Relaxed surfaces of N2O2F2Y6Mg3Se6 (P-1)

Miller indices refer to the conventional cell with roughly a = 6.7 Å, b = 6.7 Å, c = 10.3 Å, alpha = 96.2°, beta = 96.3°, gamma = 120.1°. A slab's termination, or an adsorbate's site, needn't be the most stable one. Unless it was free, the lattice is the bulk crystal's, which may come from another functional.

A (-212) slab (8 F, 12 Mg, 8 N, 8 O, 24 Se and 24 Y atoms), relaxed in r2SCAN+rVV10:
84
Lattice="11.4242 0 0 -1.8651 11.6269 0 0 0 26.1077" pbc="T T F"
N 1.875 1.257 7.933
Se 1.921 4.64 7.956
O 5.86 1.213 8.103
F 9.272 1.172 8.204
Se 9.477 4.485 8.207
Se 5.769 4.561 8.285
Y 3.808 2.123 8.517
Y -0.052 6.454 8.511
Y 3.866 6.492 8.51
Y 0.082 2.203 8.573
Se 9.435 8.545 8.604
Se 1.898 8.622 8.584
Se 5.802 8.59 8.618
Mg 7.475 2.204 8.699
Mg 7.637 6.367 8.716
Y 0.047 11.063 9.045
Y 3.718 10.998 9.075
Mg 7.695 11.065 9.255
O 11.279 0.267 9.747
F 7.72 0.023 9.838
N 3.812 0.328 9.842
N 7.586 2.787 10.674
O 0.215 2.86 10.729
F 3.586 3.085 10.757
Se 3.754 6.23 11.242
Y 9.497 3.737 11.277
Se 0.073 6.198 11.252
Se 7.654 6.167 11.342
Y 5.799 3.814 11.379
Mg 1.918 8.23 11.408
Y 5.728 8.213 11.429
Y 9.568 8.225 11.434
Mg 1.81 3.77 11.549
Mg 3.921 0.872 11.797
Y -0.04 0.928 11.866
Se 0.08 10.14 11.885
Se 3.794 10.139 11.878
Se 7.642 10.196 11.913
Y 7.636 1.009 11.965
F 2.114 1.698 12.512
O 5.53 1.872 12.533
N 9.581 1.943 12.6
N 1.862 4.355 13.507
O 5.913 4.426 13.575
F 9.329 4.6 13.595
Y 3.807 5.289 14.143
Y 0.059 5.37 14.241
Se 1.937 7.729 14.195
Se 5.784 7.786 14.23
Se 9.498 7.785 14.223
Mg 7.523 5.427 14.311
Mg 9.633 2.529 14.558
Y 5.644 2.485 14.728
Y 0.01 9.7 14.674
Y 3.85 9.712 14.678
Mg 7.661 9.696 14.699
Se 3.789 0.131 14.766
Y 1.946 2.561 14.83
Se 7.69 0.069 14.865
Se 11.371 0.1 14.856
F 7.858 3.214 15.351
O -0.196 3.438 15.379
N 3.858 3.511 15.434
N 7.631 5.97 16.266
F 3.724 6.275 16.27
O 0.165 6.032 16.361
Mg 1.883 6.86 16.853
Y 5.86 6.927 17.032
Y 9.532 6.862 17.063
Mg 3.968 4.094 17.409
Mg 1.941 11.558 17.392
Y -0.062 4.096 17.535
Se 3.776 9.335 17.49
Se 7.68 9.303 17.524
Se 0.143 9.38 17.504
Y 7.636 4.175 17.591
Y 5.712 11.434 17.598
Y -1.794 11.471 17.597
Se 5.674 1.738 17.823
Se 1.966 1.813 17.901
F 2.171 5.126 17.904
O 5.583 5.086 18.005
Se 9.523 1.658 18.151
N 9.568 5.042 18.174

A (111) slab (8 F, 12 Mg, 8 N, 8 O, 24 Se and 24 Y atoms), relaxed in r2SCAN+rVV10:
84
Lattice="11.5419 0 0 -5.5916 11.6613 0 0 0 26.112" pbc="T T F"
O 2.078 4.39 8.017
Se 2.108 7.75 8.072
N 5.886 4.36 8.244
F -2.121 4.46 8.262
Se -1.65 7.742 8.276
Se 5.971 7.705 8.308
Y 4.011 9.642 8.536
Se 7.621 0.03 8.639
Se 0.019 0.078 8.601
Se 3.891 0.113 8.614
Y 3.978 5.313 8.606
Y -3.612 9.635 8.571
Mg 7.621 5.27 8.733
Y 0.219 5.408 8.717
Mg 0.275 9.51 8.694
Y 1.913 2.54 9.088
Y 5.713 2.508 9.13
Mg 9.793 2.708 9.266
N 0.037 3.433 9.735
F 7.918 3.174 9.858
O 3.821 3.466 9.959
O 7.915 5.911 10.65
F 3.76 6.202 10.805
N 0.246 6.078 10.856
Y -1.731 6.956 11.309
Se 0.224 9.346 11.329
Se -3.648 9.391 11.3
Se 4.13 9.384 11.273
Mg 5.999 11.379 11.376
Y 6.02 6.945 11.478
Mg 1.957 6.984 11.5
Y -1.688 11.395 11.467
Y 2.167 11.381 11.454
Se 9.731 1.65 11.847
Y 0.085 4.099 11.833
Mg 4.109 4.068 11.843
Se 1.897 1.6 11.869
Se 5.858 1.696 11.949
Y 7.785 4.096 11.983
N 5.83 4.982 12.491
F 2.308 4.804 12.57
O -1.855 5.112 12.671
O 2.206 7.484 13.441
F -1.957 7.792 13.542
N 6.062 7.614 13.621
Y 4.107 8.5 14.129
Se 6.034 10.9 14.163
Se -1.547 10.996 14.243
Mg -3.758 8.528 14.269
Y 0.266 8.497 14.279
Se 2.161 10.946 14.265
Y 2.039 1.202 14.645
Mg -1.607 5.613 14.612
Y 5.872 5.651 14.634
Mg 5.893 1.217 14.736
Y 9.725 1.215 14.658
Se 3.999 3.205 14.812
Se 7.762 3.213 14.839
Se 0.126 3.251 14.783
Y 2.082 5.64 14.803
F 8.133 6.395 15.307
N 0.104 6.518 15.256
O 3.977 6.685 15.462
O -3.47 9.13 16.153
F 3.974 9.423 16.254
N 0.313 9.163 16.377
Mg 2.099 9.888 16.846
Y -1.562 10.056 17.024
Y 6.179 10.088 16.982
Mg 0.075 3.087 17.418
Y 0.131 7.188 17.395
Mg 4.272 7.326 17.379
Se 2.051 0.822 17.498
Se 5.923 0.857 17.511
Se 9.863 0.905 17.473
Y 3.962 2.961 17.541
Y 7.915 7.283 17.506
Y 7.882 2.954 17.576
Se 2 4.854 17.836
Se 5.921 4.892 17.804
F 2.472 8.136 17.85
N 6.006 8.236 17.868
Se -1.757 4.846 18.04
O -1.728 8.207 18.095

A (1-22) slab (8 F, 12 Mg, 8 N, 8 O, 24 Se and 24 Y atoms), relaxed in r2SCAN+rVV10 with the first 38 atoms held:
84
Lattice="11.5562 0 0 2.0667 11.6838 0 0 0 26.2949" pbc="T T F"
O 1.929 4.526 10.954
Mg 11.631 5.237 11.455
Se 5.905 7.791 11.55
Se 9.822 7.784 11.497
Y 7.941 5.425 11.572
Y 3.913 5.46 11.596
Se 2.141 7.859 11.559
Mg 4.02 9.799 11.695
Y 7.873 9.776 11.693
Y 11.723 9.822 11.698
Se 0.068 0.124 11.841
Se 3.832 0.056 11.831
Y 2.06 2.454 11.795
Y 9.589 2.49 11.818
Se 7.707 0.13 11.894
Mg 5.898 2.677 11.935
O 4.044 3.389 12.437
N 7.699 3.48 12.565
F 11.668 3.483 12.836
F 11.679 6.015 13.459
N 4.091 6.018 13.73
O 7.746 6.109 13.858
Mg 5.892 6.82 14.36
Se 4.083 9.367 14.401
Y 2.202 7.008 14.476
Y 9.73 7.043 14.5
Se 7.959 9.442 14.463
Se 11.722 9.374 14.454
Y 2.134 11.359 14.597
Y 5.984 11.405 14.602
Mg 9.837 11.382 14.6
Se 9.649 1.639 14.736
Se 5.885 1.707 14.745
Y 7.878 4.037 14.699
Y 3.849 4.073 14.723
Se 1.968 1.713 14.798
Mg 11.715 4.26 14.84
O 9.861 4.972 15.341
F 11.498 2.822 7.976
N 4.001 2.851 8.223
Se 11.659 6.148 8.211
O 7.611 2.887 8.387
Se 7.897 6.268 8.425
Se 4.009 6.199 8.506
Mg 5.782 3.62 8.687
Y 2.121 3.808 8.7
Y 9.599 3.896 8.732
Se 3.931 10.14 8.741
Mg 9.833 7.975 8.839
Y 2.005 8.058 8.78
Y 5.931 8.137 8.794
Se 11.571 10.088 8.801
Se 7.878 10.252 8.815
Y 3.693 0.943 9.026
Y 7.791 0.927 9.126
Mg 11.587 1.185 9.243
O 9.716 1.751 9.679
N 1.835 1.863 9.754
F 5.86 1.809 10.133
F 5.878 4.462 10.621
N 9.84 4.441 10.831
N 1.95 5.057 15.464
F 5.912 5.035 15.674
F 5.931 7.689 16.162
N 9.955 7.634 16.541
O 2.074 7.746 16.616
Mg 11.76 8.313 17.052
Y 3.999 8.571 17.169
Y 8.097 8.555 17.269
Y 5.859 1.36 17.5
Y 9.785 1.44 17.515
Mg 1.957 1.522 17.456
Se 5.979 10.93 17.48
Se 2.286 11.093 17.494
Y 2.191 5.602 17.563
Y 9.669 5.69 17.595
Mg 6.008 5.877 17.608
Se 9.926 11.041 17.554
Se 7.781 3.299 17.789
Se 3.893 3.23 17.87
O 4.18 6.611 17.908
Se 11.687 3.35 18.084
N 7.789 6.647 18.072
F 11.849 6.676 18.319

A (-111) slab (12 F, 18 Mg, 12 N, 12 O, 36 Se and 36 Y atoms), relaxed in r2SCAN+rVV10:
126
Lattice="11.7756 0 0 1.2985 13.1842 0 0 0 30.4548" pbc="T T F"
Mg 8.289 11.033 8.006
Se 6.612 9.239 8.079
Se 10.584 10.079 8.219
O 2.699 2.015 8.28
O 3.426 8.581 8.308
Se 5.894 2.738 8.383
Se 10.172 3.466 8.362
Mg 3.506 3.792 8.469
Mg 4.13 10.382 8.451
F 2.25 10.84 9.122
Y 8.259 1.739 9.177
F 1.631 4.287 9.167
Y 8.897 8.046 9.262
Y 0.924 2.156 9.433
Y 3.964 0.741 9.541
Y 1.646 8.687 9.469
Y 4.659 7.28 9.595
N 4.095 5.174 9.83
N 4.756 11.742 9.779
Se 8.015 12.635 9.873
Se 10.654 0.218 10.09
Se 7.329 6.021 10.087
Se 11.307 6.83 10.102
Y 9.677 4.689 10.799
Y 10.337 11.342 10.825
N 2.225 1.023 10.86
N 2.888 7.619 10.88
Y 2.257 5.453 11.046
Y 2.881 12.08 11.001
Y 5.41 4.074 11.194
Y 6.017 10.697 11.227
F 5.56 8.371 11.643
F 4.917 1.704 11.68
Se 8.641 9.255 11.71
Se 8.007 2.614 11.769
Se 11.897 3.39 11.941
Se 12.514 9.981 11.902
O 3.486 4.017 12.436
O 4.113 10.636 12.419
Mg 2.821 2.098 12.485
Mg 3.472 8.698 12.509
Mg 10.237 1.335 12.608
Mg 10.869 7.915 12.634
Mg 6.692 7.14 12.994
O 6.559 11.878 13.046
Mg 5.918 0.619 13.111
O 5.927 5.242 13.101
Se 9.21 5.908 13.417
Se 9.828 12.512 13.383
Se 0.699 0.08 13.585
Se 1.339 6.671 13.578
F 4.433 7.547 13.927
F 3.821 0.954 13.951
Y 4.026 5.212 14.295
Y 4.652 11.809 14.285
Y 11.447 4.594 14.379
Y 12.089 11.19 14.369
Y 7.118 3.815 14.518
Y 7.768 10.372 14.455
N 7.119 8.239 14.703
N 6.468 1.668 14.78
Se 9.797 2.472 15.105
Se 10.432 9.076 15.077
Se 2 3.319 15.378
Se 2.634 9.922 15.35
N 5.963 10.726 15.675
N 5.313 4.155 15.752
Y 5.314 8.58 15.937
Y 4.664 2.023 16
Y 0.343 1.205 16.086
Y 0.984 7.801 16.076
Y 7.779 0.585 16.17
Y 8.406 7.183 16.159
F 7.999 4.848 16.528
F 8.61 11.441 16.504
Se 11.093 5.723 16.876
Se 11.733 12.315 16.87
Se 3.222 6.486 17.038
Se 3.902 13.067 17.072
Mg 6.514 11.775 17.343
O 5.872 0.517 17.409
O 6.504 7.153 17.354
Mg 5.74 5.254 17.461
Mg 1.563 4.479 17.821
Mg 2.194 11.06 17.847
Mg 8.959 3.697 17.945
O 8.319 1.759 18.036
O 8.946 8.377 18.019
Mg 9.61 10.296 17.969
Se 12.31 9.004 18.514
Se 11.693 2.414 18.552
Se 3.79 3.14 18.745
Se 4.425 9.78 18.686
F 6.872 4.024 18.812
F 7.515 10.69 18.774
Y 6.414 1.697 19.228
Y 7.021 8.321 19.261
Y 10.175 6.942 19.409
Y 9.551 0.315 19.454
Y 2.094 1.053 19.629
N 9.543 4.775 19.575
N 10.206 11.372 19.595
Y 2.754 7.705 19.656
Se 1.124 5.565 20.353
Se 5.102 6.374 20.368
Se 1.777 12.177 20.365
N 8.337 7.22 20.625
Se 5.715 12.944 20.581
N 7.675 0.652 20.676
Y 7.772 5.114 20.86
Y 8.467 11.654 20.914
Y 10.785 3.707 20.986
Y 11.508 10.239 21.022
Y 3.534 4.349 21.193
F 10.182 1.554 21.333
F 10.801 8.107 21.288
Y 4.172 10.655 21.277
Mg 8.301 2.013 22.004
Mg 8.925 8.603 21.986
O 9.005 3.813 22.147
Se 2.259 8.929 22.093
Se 6.538 9.657 22.072
Se 1.848 2.316 22.236
O 9.732 10.38 22.175
Mg 4.142 1.361 22.449
Se 5.82 3.155 22.376

A (-212) slab (6 F, 9 Mg, 6 N, 6 O, 18 Se and 18 Y atoms), relaxed in RPBE:
63
Lattice="11.6743 0 0 -1.8743 11.8407 0 0 0 23.2605" pbc="T T F"
N 1.928 1.252 7.936
Se 1.963 4.792 7.951
O 5.943 1.172 8.096
F 9.456 1.155 8.178
Se 9.734 4.629 8.164
Se 5.886 4.686 8.224
Y 3.877 2.098 8.504
Y -0.036 6.649 8.491
Y 3.963 6.666 8.519
Se 1.961 8.814 8.464
Y 0.135 2.222 8.573
Mg 7.599 2.154 8.714
Mg 7.81 6.499 8.687
Se 5.941 8.738 8.72
Se 9.642 8.712 8.71
Y 3.787 11.167 9.107
Y 0.08 11.262 9.069
Mg 7.918 11.254 9.284
O 11.548 0.28 9.778
F 7.854 0.015 9.892
N 3.876 0.299 9.87
N 7.73 2.832 10.689
O 0.246 2.919 10.726
F 3.637 3.198 10.659
Y 9.702 3.762 11.203
Y 5.894 3.845 11.322
Se 0.11 6.377 11.252
Se 3.845 6.416 11.274
Mg 1.852 4.008 11.395
Se 7.814 6.286 11.351
Mg 1.988 8.328 11.63
Y 5.868 8.333 11.621
Y 9.782 8.324 11.639
Mg 3.998 0.807 11.866
Y -0.044 0.971 11.938
Se 7.836 10.37 11.91
Se 0.131 10.24 11.987
Se 3.865 10.279 12.009
Y 7.823 1.053 12.058
O 5.604 1.896 12.534
F 2.213 1.617 12.602
N 9.795 1.983 12.571
N 1.974 4.517 13.391
F 9.67 4.801 13.368
O 5.977 4.536 13.483
Mg 7.732 5.402 13.977
Y 3.896 5.395 14.192
Y 0.189 5.489 14.153
Mg 9.925 2.662 14.547
Se 9.709 7.919 14.541
Se 6.008 7.944 14.551
Mg 7.84 10.158 14.574
Y 5.715 2.594 14.687
Y 0.012 9.99 14.742
Y 1.973 2.718 14.757
Se 2.015 7.842 14.797
Y 4.011 10.007 14.769
Se 11.638 0.129 15.037
Se 7.79 0.187 15.097
F 8.068 3.661 15.083
O -0.093 3.643 15.164
Se 3.887 0.024 15.309
N 3.922 3.564 15.325

A (-212) slab with H added as an adsorbate (6 F, 1 H, 9 Mg, 6 N, 6 O, 18 Se and 18 Y atoms, net moment 0.9 μB), relaxed in RPBE with the first 39 atoms held:
64
Lattice="11.6743 0 0 -1.8743 11.8407 0 0 0 23.2605" pbc="T T F"
N 1.928 1.252 6.686
Se 1.963 4.792 6.701
O 5.943 1.172 6.846
F 9.456 1.155 6.928
Se 9.734 4.629 6.914
Se 5.886 4.686 6.974
Y -0.036 6.649 7.241
Se 1.961 8.814 7.214
Y 3.877 2.098 7.254
Y 0.135 2.222 7.323
Y 3.963 6.666 7.269
Mg 7.81 6.499 7.437
Mg 7.599 2.154 7.464
Se 5.941 8.738 7.47
Se 9.642 8.712 7.46
Y 0.08 11.262 7.819
Y 3.787 11.167 7.857
Mg 7.918 11.254 8.034
O 11.548 0.28 8.528
F 7.854 0.015 8.642
N 3.876 0.299 8.62
N 7.73 2.832 9.439
F 3.637 3.198 9.409
O 0.246 2.919 9.476
Y 9.702 3.762 9.953
Se 0.11 6.377 10.002
Se 3.845 6.416 10.024
Y 5.894 3.845 10.072
Mg 1.852 4.008 10.145
Se 7.814 6.286 10.101
Mg 1.988 8.328 10.38
Y 5.868 8.333 10.371
Y 9.782 8.324 10.389
Mg 3.998 0.807 10.616
Y -0.044 0.971 10.688
Se 0.131 10.24 10.737
Se 7.836 10.37 10.66
Y 7.823 1.053 10.808
Se 3.865 10.279 10.759
O 5.596 1.914 11.323
N 9.792 1.994 11.32
F 2.209 1.659 11.37
N 2.035 4.504 12.18
F 9.635 4.795 12.183
O 5.892 4.528 12.269
Mg 7.666 5.467 12.7
Y 0.191 5.534 12.856
Y 3.888 5.511 12.919
Mg 9.903 2.702 13.262
Se 6.004 7.924 13.337
Se 9.704 7.954 13.334
Mg 7.875 10.171 13.293
Y 5.78 2.56 13.409
Y 1.889 2.722 13.5
Y 0.03 10 13.466
Y 3.996 10.001 13.489
Se 2.013 7.815 13.589
Se -0.011 0.176 13.787
Se 7.771 0.226 13.842
F 7.965 3.638 13.812
O -0.089 3.665 13.883
Se 3.9 0.106 14.055
N 3.917 3.65 14.271
H 3.979 3.59 15.298
